Relaxed structures from a DFT study of Mo(CO) adsorbed on Mo(110)

They can include metastable forms and reference structures, such as a clean host or a free molecule. Learned potentials proposed many of the starting structures, and made any amorphous part.

A slab (CMo65O), relaxed in rev-vdW-DF2 with the first 32 atoms held:
67
Lattice="10.9074 0 0 -3.6358 10.2836 0 0 0 22.5" pbc="T T F"
Mo 0 0 6
Mo 2.727 0 6
Mo 5.454 0 6
Mo 8.181 0 6
Mo -0.909 2.571 6
Mo 1.818 2.571 6
Mo 4.545 2.571 6
Mo 7.272 2.571 6
Mo -1.818 5.142 6
Mo 0.909 5.142 6
Mo 3.636 5.142 6
Mo 6.363 5.142 6
Mo -2.727 7.713 6
Mo 0 7.713 6
Mo 2.727 7.713 6
Mo 5.454 7.713 6
Mo 0.909 1.285 8.226
Mo 3.636 1.285 8.226
Mo 6.363 1.285 8.226
Mo 9.089 1.285 8.226
Mo 0 3.856 8.226
Mo 2.727 3.856 8.226
Mo 5.454 3.856 8.226
Mo 8.181 3.856 8.226
Mo -0.909 6.427 8.226
Mo 1.818 6.427 8.226
Mo 4.545 6.427 8.226
Mo 7.272 6.427 8.226
Mo -1.818 8.998 8.226
Mo 0.909 8.998 8.226
Mo 3.636 8.998 8.226
Mo 6.363 8.998 8.226
Mo 7.288 2.595 10.447
Mo 6.375 5.165 10.443
Mo -0.003 7.694 10.442
Mo -0.908 10.248 10.448
Mo 8.18 0.006 10.469
Mo 10.901 -0.001 10.46
Mo -0.907 2.574 10.455
Mo 1.809 2.566 10.455
Mo 4.552 2.572 10.454
Mo -1.807 5.144 10.472
Mo 0.916 5.142 10.462
Mo 3.647 5.149 10.465
Mo 2.707 7.725 10.486
Mo 5.452 7.72 10.453
Mo 8.179 7.713 10.47
Mo 1.804 10.282 10.475
Mo 0.88 1.308 12.612
Mo 3.557 1.336 12.643
Mo 9.084 1.277 12.612
Mo 0.021 3.849 12.619
Mo 8.195 3.84 12.604
Mo -0.887 6.43 12.593
Mo 1.82 6.416 12.611
Mo 4.535 6.403 12.628
Mo 7.244 6.415 12.58
Mo -1.788 9.001 12.569
Mo 3.718 8.952 12.598
Mo 6.364 8.997 12.613
Mo 6.413 1.249 12.671
Mo 5.455 3.823 12.664
Mo 2.679 3.898 12.652
Mo 0.913 9.058 12.778
C 5.109 0.491 14.166
Mo 4.566 2.484 14.512
O 1.274 9.624 14.76

A slab (CMo65O), relaxed in rev-vdW-DF2 with the first 32 atoms held:
67
Lattice="10.9074 0 0 -3.6358 10.2836 0 0 0 22.5" pbc="T T F"
Mo 0 0 6
Mo 2.727 0 6
Mo 5.454 0 6
Mo 8.181 0 6
Mo -0.909 2.571 6
Mo 1.818 2.571 6
Mo 4.545 2.571 6
Mo 7.272 2.571 6
Mo -1.818 5.142 6
Mo 0.909 5.142 6
Mo 3.636 5.142 6
Mo 6.363 5.142 6
Mo -2.727 7.713 6
Mo 0 7.713 6
Mo 2.727 7.713 6
Mo 5.454 7.713 6
Mo 0.909 1.285 8.226
Mo 3.636 1.285 8.226
Mo 6.363 1.285 8.226
Mo 9.089 1.285 8.226
Mo 0 3.856 8.226
Mo 2.727 3.856 8.226
Mo 5.454 3.856 8.226
Mo 8.181 3.856 8.226
Mo -0.909 6.427 8.226
Mo 1.818 6.427 8.226
Mo 4.545 6.427 8.226
Mo 7.272 6.427 8.226
Mo -1.818 8.998 8.226
Mo 0.909 8.998 8.226
Mo 3.636 8.998 8.226
Mo 6.363 8.998 8.226
Mo 4.572 2.59 10.44
Mo 7.29 2.589 10.444
Mo -0.034 7.672 10.431
Mo 8.153 7.696 10.447
Mo 5.461 0.014 10.454
Mo 8.168 0.006 10.496
Mo -0.898 2.56 10.467
Mo 1.833 2.572 10.469
Mo 0.912 5.131 10.456
Mo 6.357 5.149 10.469
Mo 9.088 5.126 10.469
Mo 3.635 5.152 10.461
Mo 2.728 7.713 10.464
Mo 5.429 7.726 10.472
Mo -0.908 10.277 10.454
Mo 7.272 10.272 10.469
Mo 9.152 1.296 12.605
Mo 0.014 3.844 12.615
Mo 5.46 3.83 12.582
Mo 8.173 3.835 12.591
Mo 2.712 3.876 12.613
Mo -0.91 6.404 12.594
Mo 1.834 6.414 12.611
Mo 4.515 6.472 12.608
Mo 7.277 6.457 12.578
Mo 0.9 8.893 12.552
Mo 6.346 9.039 12.64
Mo 0.914 1.301 12.667
Mo 3.619 1.331 12.696
Mo 6.314 1.295 12.665
Mo -1.803 8.999 12.667
Mo 3.682 9.01 12.731
C 1.325 10.274 14.065
O 6.249 0.093 14.438
Mo -0.694 10.213 14.532

A slab (CMo65O), relaxed in rev-vdW-DF2 with the first 32 atoms held:
67
Lattice="10.9074 0 0 -3.6358 10.2836 0 0 0 22.5" pbc="T T F"
Mo 0 0 6
Mo 2.727 0 6
Mo 5.454 0 6
Mo 8.181 0 6
Mo -0.909 2.571 6
Mo 1.818 2.571 6
Mo 4.545 2.571 6
Mo 7.272 2.571 6
Mo -1.818 5.142 6
Mo 0.909 5.142 6
Mo 3.636 5.142 6
Mo 6.363 5.142 6
Mo -2.727 7.713 6
Mo 0 7.713 6
Mo 2.727 7.713 6
Mo 5.454 7.713 6
Mo 0.909 1.285 8.226
Mo 3.636 1.285 8.226
Mo 6.363 1.285 8.226
Mo 9.089 1.285 8.226
Mo 0 3.856 8.226
Mo 2.727 3.856 8.226
Mo 5.454 3.856 8.226
Mo 8.181 3.856 8.226
Mo -0.909 6.427 8.226
Mo 1.818 6.427 8.226
Mo 4.545 6.427 8.226
Mo 7.272 6.427 8.226
Mo -1.818 8.998 8.226
Mo 0.909 8.998 8.226
Mo 3.636 8.998 8.226
Mo 6.363 8.998 8.226
Mo 0.028 0.019 10.44
Mo 2.745 0.018 10.445
Mo 3.608 5.125 10.447
Mo 6.329 5.101 10.431
Mo 8.196 0.001 10.469
Mo -0.91 2.581 10.461
Mo 1.812 2.578 10.469
Mo 4.544 2.555 10.469
Mo 7.275 2.561 10.456
Mo -1.816 5.142 10.464
Mo 0.884 5.155 10.472
Mo -2.719 7.727 10.454
Mo -0.012 7.719 10.496
Mo 2.728 7.701 10.469
Mo 5.454 7.706 10.453
Mo 1.83 10.273 10.467
Mo 0.915 1.259 12.581
Mo 3.629 1.263 12.59
Mo 6.377 1.274 12.615
Mo 9.075 1.305 12.613
Mo 5.453 3.833 12.594
Mo 8.198 3.844 12.611
Mo -0.029 3.901 12.609
Mo 2.733 3.886 12.578
Mo 7.264 6.323 12.552
Mo 1.802 6.468 12.641
Mo 0.973 9.008 12.604
Mo -0.861 6.438 12.731
Mo 4.56 6.428 12.667
Mo -1.868 9.006 12.665
Mo 3.64 9.014 12.668
Mo 6.346 9.045 12.696
C 7.689 7.706 14.065
O -1.931 7.804 14.439
Mo 5.669 7.641 14.531

A slab (CMo65O), relaxed in rev-vdW-DF2 with the first 32 atoms held:
67
Lattice="10.9074 0 0 -3.6358 10.2836 0 0 0 22.5" pbc="T T F"
Mo 0 0 6
Mo 2.727 0 6
Mo 5.454 0 6
Mo 8.181 0 6
Mo -0.909 2.571 6
Mo 1.818 2.571 6
Mo 4.545 2.571 6
Mo 7.272 2.571 6
Mo -1.818 5.142 6
Mo 0.909 5.142 6
Mo 3.636 5.142 6
Mo 6.363 5.142 6
Mo -2.727 7.713 6
Mo 0 7.713 6
Mo 2.727 7.713 6
Mo 5.454 7.713 6
Mo 0.909 1.285 8.226
Mo 3.636 1.285 8.226
Mo 6.363 1.285 8.226
Mo 9.089 1.285 8.226
Mo 0 3.856 8.226
Mo 2.727 3.856 8.226
Mo 5.454 3.856 8.226
Mo 8.181 3.856 8.226
Mo -0.909 6.427 8.226
Mo 1.818 6.427 8.226
Mo 4.545 6.427 8.226
Mo 7.272 6.427 8.226
Mo -1.818 8.998 8.226
Mo 0.909 8.998 8.226
Mo 3.636 8.998 8.226
Mo 6.363 8.998 8.226
Mo 0.023 0.022 10.429
Mo -0.007 7.71 10.449
Mo 2.712 7.687 10.433
Mo 2.733 0.003 10.461
Mo 5.444 0.011 10.455
Mo 8.212 0.003 10.46
Mo 1.82 2.581 10.471
Mo 4.552 2.576 10.473
Mo 7.275 2.568 10.469
Mo 9.991 2.579 10.462
Mo 0.901 5.137 10.46
Mo 3.627 5.13 10.453
Mo 6.353 5.146 10.483
Mo 9.081 5.143 10.464
Mo -2.726 7.719 10.461
Mo 5.444 7.701 10.473
Mo 0.903 1.262 12.58
Mo 3.639 1.305 12.613
Mo 6.342 1.285 12.637
Mo 9.049 1.274 12.648
Mo -0.01 3.84 12.598
Mo 8.192 3.803 12.623
Mo 2.736 3.894 12.599
Mo 5.457 3.866 12.597
Mo -0.884 6.415 12.611
Mo 1.798 6.45 12.581
Mo -1.769 9.001 12.607
Mo 0.853 9.019 12.62
Mo 3.522 8.999 12.613
Mo 7.364 6.384 12.695
Mo 4.554 6.495 12.699
Mo 6.426 9.035 12.673
C 5.998 7.197 14.245
Mo 4.914 8.921 14.547
O 6.943 6.552 14.82
